Relaxed structures: Fd-3m ZnAl2S4(110) on F-43m CdS(110)

1 cell of ZnAl2S4(110) on 3 of CdS(110), with [1-10] along [1-1-2]; the film is strained by +1.7% and +1.7% in the plane and −0.9% along its normal. The learned potential PET-MAD placed the film on the substrate, for up to three pairs of terminations. DFT then relaxed up to 6 Å on each side of the interface, with the rest of the substrate held and the rest of the film rigid, and the same atoms of each slab alone.

The interface (24 Al, 33 Cd, 81 S and 12 Zn atoms), relaxed in r2SCAN+rVV10:
150
Lattice="4.1451 5.862 0 -8.2902 5.862 0 0 0 57.6" pbc="T T F"
S -2.065 1.59 6.916
S -6.21 7.452 6.916
S -2.065 7.452 6.916
Cd 0.007 0.443 7.565
Cd -4.138 6.305 7.565
Cd 0.007 6.305 7.565
Cd -2.067 2.965 9.013
Cd 2.078 2.965 9.013
Cd -2.067 8.827 9.013
S -4.14 4.418 9.182
S 0.005 4.418 9.182
S -4.14 10.28 9.182
Cd 0.003 0.048 11.248
S -2.069 1.511 11.154
Cd -4.142 5.91 11.248
Cd 0.003 5.91 11.248
S -6.214 7.373 11.154
S -2.069 7.373 11.154
Cd -2.072 2.931 13.258
Cd 2.072 2.931 13.258
S -4.145 4.396 13.258
S 0 4.397 13.258
Cd -2.072 8.793 13.258
S -4.145 10.258 13.258
Cd 0 0 15.331
S -2.073 1.466 15.331
Cd -4.145 5.862 15.331
Cd 0 5.862 15.331
S -6.218 7.327 15.331
S -2.073 7.328 15.331
Cd -2.072 2.931 17.403
Cd 2.072 2.931 17.403
S -4.145 4.396 17.403
S 0 4.397 17.403
Cd -2.072 8.793 17.403
S -4.145 10.258 17.403
Cd 0 0 19.476
S -2.073 1.466 19.476
Cd -4.145 5.862 19.476
Cd 0 5.862 19.476
S -6.218 7.327 19.476
S -2.073 7.328 19.476
Cd -2.072 2.931 21.548
Cd 2.072 2.931 21.548
S -4.145 4.396 21.548
S 0 4.397 21.548
Cd -2.072 8.793 21.548
S -4.145 10.258 21.548
Cd 0.013 0.052 23.568
S -2.08 1.492 23.626
Cd -4.147 5.877 23.617
Cd 0.012 5.882 23.565
S -2.055 7.337 23.641
S -6.205 7.358 23.626
Cd -2.199 3.097 25.615
S 0.038 4.271 25.556
S -4.095 10.22 25.567
S -4.221 4.53 25.762
Cd -6.115 8.701 25.8
Cd -2.036 8.741 25.787
Cd -0.164 6.078 27.175
Cd -7.95 5.941 27.424
S 2.089 7.22 27.474
Cd -4.088 5.999 27.926
S -1.994 7.444 27.945
S -6.119 7.505 27.961
Al -2.544 1.891 29.604
S -3.387 4.041 29.635
S 3.746 5.514 29.792
S 0.542 6.164 30.862
Zn -1.55 4.932 31.002
S -5.47 6.002 31.117
S -3.194 8.423 31.106
S -1.014 2.571 31.169
Zn -1.162 9.585 31.188
Al -7.528 6.873 31.326
Al -4.766 9.932 31.447
S -6.312 8.652 32.606
Al -4.285 7.13 32.79
Al 1.728 7.176 32.822
S -2.364 5.726 33.025
S 3.786 5.74 32.999
S -0.114 8.651 33.056
S -1.388 2.702 34.613
Zn 0.833 3.522 34.587
S -5.207 5.789 34.643
S 0.788 5.882 34.601
Al -1.251 7.188 34.634
S -3.305 8.45 34.636
Al -3.292 4.248 34.664
Zn -3.192 10.771 34.771
S -2.353 5.776 36.267
S -0.121 8.587 36.267
Al -4.345 7.181 36.394
Al 1.872 7.181 36.391
S 3.862 5.776 36.514
S -6.339 8.587 36.518
Al 0.834 1.318 38.14
S -1.23 2.615 38.141
Al 2.908 4.25 38.141
Zn -1.222 4.97 38.142
S 0.992 5.766 38.141
S -5.392 5.887 38.14
S -3.466 8.602 38.14
Zn -1.249 9.394 38.14
S 3.864 5.776 39.765
S -6.339 8.587 39.764
Al -4.346 7.181 39.889
Al 1.873 7.181 39.891
S -2.356 5.776 40.012
S -0.121 8.587 40.016
S -1.393 2.74 41.638
Zn 0.823 3.532 41.638
Al -3.309 4.25 41.639
S -5.226 5.766 41.639
S 0.826 5.887 41.638
Al -1.239 7.18 41.637
S -3.303 8.477 41.638
Zn -3.294 10.832 41.639
S -2.353 5.776 43.262
S -0.121 8.587 43.262
Al -4.345 7.181 43.389
Al 1.872 7.181 43.386
S 3.862 5.776 43.509
S -6.339 8.587 43.513
Zn -1.084 4.874 45.002
Al 0.8 1.367 45.132
Al 2.85 4.267 45.131
S -5.427 5.861 45.088
S -3.461 8.642 45.086
S -1.256 2.588 45.167
S 1.014 5.798 45.168
Zn -1.185 9.345 45.181
Al -4.378 7.206 46.739
S -2.377 5.788 46.76
S 3.802 5.815 46.767
S -6.33 8.582 46.785
Al 1.857 7.19 47.187
S -0.105 8.576 47.158
Zn -3.061 10.668 48.093
Al -3.018 4.361 48.461
S -5.172 5.641 48.478
Al -1.245 6.862 48.462
S -3.168 8.474 48.48
S -1.387 2.817 48.764
S 0.758 5.849 48.77
Zn 0.94 3.444 48.935
Al -4.485 7.277 49.925
S -2.55 5.91 50.245
S -6.122 8.439 50.705

The strained slab of Fd-3m ZnAl2S4(110) alone (24 Al, 48 S and 12 Zn atoms), relaxed in r2SCAN+rVV10:
84
Lattice="4.1451 5.862 0 -8.2902 5.862 0 0 0 34.56" pbc="T T F"
S -3.604 3.2 6.66
S 3.845 6.054 6.709
Al 1.987 7.351 7.227
S -5.41 5.945 8.209
S -3.524 8.733 8.152
Zn -2.525 4.389 8.265
Zn -1.354 9.478 8.293
S 1.031 5.713 8.427
Al 3.138 4.516 8.468
Al -7.41 6.975 8.567
S -0.957 2.72 8.68
Al -4.305 7.234 9.854
S -6.247 8.639 9.852
S -2.427 5.775 10.06
S 3.909 5.801 10.209
Al 1.872 7.152 10.183
S -0.132 8.58 10.193
Zn 0.839 3.485 11.773
Al -3.354 4.283 11.808
S -5.199 5.799 11.811
S -3.279 8.428 11.79
S -1.417 2.765 11.884
S 0.799 5.862 11.86
Al -1.221 7.202 11.852
Zn -3.149 10.731 11.974
S -2.351 5.778 13.45
S -0.119 8.589 13.45
Al -4.343 7.183 13.576
Al 1.874 7.183 13.574
S 3.864 5.778 13.697
S -6.337 8.589 13.701
Al 0.836 1.32 15.322
S -1.228 2.617 15.323
Al 2.91 4.252 15.324
Zn -1.22 4.972 15.324
S 0.994 5.768 15.324
S -5.389 5.889 15.323
S -3.464 8.604 15.323
Zn -1.247 9.396 15.323
S 3.866 5.778 16.947
S -6.337 8.589 16.947
Al -4.343 7.183 17.071
Al 1.875 7.183 17.074
S -2.354 5.778 17.194
S -0.119 8.589 17.198
S -1.391 2.743 18.82
Zn 0.826 3.534 18.821
Al -3.307 4.252 18.821
S -5.224 5.768 18.822
S 0.828 5.889 18.82
Al -1.237 7.182 18.82
S -3.301 8.479 18.821
Zn -3.292 10.834 18.822
S -2.351 5.778 20.445
S -0.119 8.589 20.445
Al -4.343 7.183 20.571
Al 1.874 7.183 20.569
S 3.864 5.778 20.692
S -6.337 8.589 20.696
Zn -1.082 4.876 22.185
Al 0.802 1.369 22.315
Al 2.853 4.269 22.314
S -5.425 5.863 22.27
S -3.459 8.644 22.268
S -1.254 2.59 22.35
S 1.016 5.8 22.351
Zn -1.183 9.347 22.364
S -2.375 5.79 23.943
Al -4.376 7.208 23.922
S 3.804 5.817 23.95
S -6.328 8.584 23.968
S -0.103 8.578 24.34
Al 1.859 7.192 24.37
Zn -3.059 10.671 25.276
Al -3.016 4.363 25.644
Al -1.243 6.864 25.644
S -5.17 5.643 25.661
S -3.166 8.476 25.663
S -1.385 2.819 25.947
S 0.76 5.851 25.952
Zn 0.942 3.446 26.118
Al -4.483 7.279 27.108
S -2.548 5.912 27.428
S -6.12 8.441 27.887
